Relaxed crystal structures

SnPSeS2 (Pc), relaxed in r2SCAN+rVV10:
{"group": "Pc", "cell": {"a": 6.563, "b": 7.723, "c": 11.536, "beta": 123.8}, "sites": [["Sn", "2a", 0.244, 0.8658, 0.29], ["Sn", "2a", 0.8119, 0.6171, 0.7889], ["P", "2a", 0.1265, 0.3538, 0.0599], ["P", "2a", 0.8692, 0.1401, 0.9306], ["S", "2a", 0.0955, 0.9542, 0.939], ["S", "2a", 0.9107, 0.5503, 0.0473], ["S", "2a", 0.2878, 0.4267, 0.9595], ["S", "2a", 0.6948, 0.0606, 0.0208], ["Se", "2a", 0.3742, 0.7514, 0.7694], ["Se", "2a", 0.6232, 0.7383, 0.2257]]}

Sn3(P2S6)S (R3), relaxed in r2SCAN+rVV10:
{"group": "R3", "cell": {"a": 9.871, "c": 10.867}, "sites": [["Sn", "9b", 0.2178, 0.2404, 0.635], ["P", "3a", 0, 0, 0.0936], ["P", "3a", 0, 0, 0.8816], ["S", "9b", 0.1226, 0.2313, 0.1272], ["S", "9b", 0.8143, 0.7937, 0.8187], ["S", "3a", 0, 0, 0.5106]]}
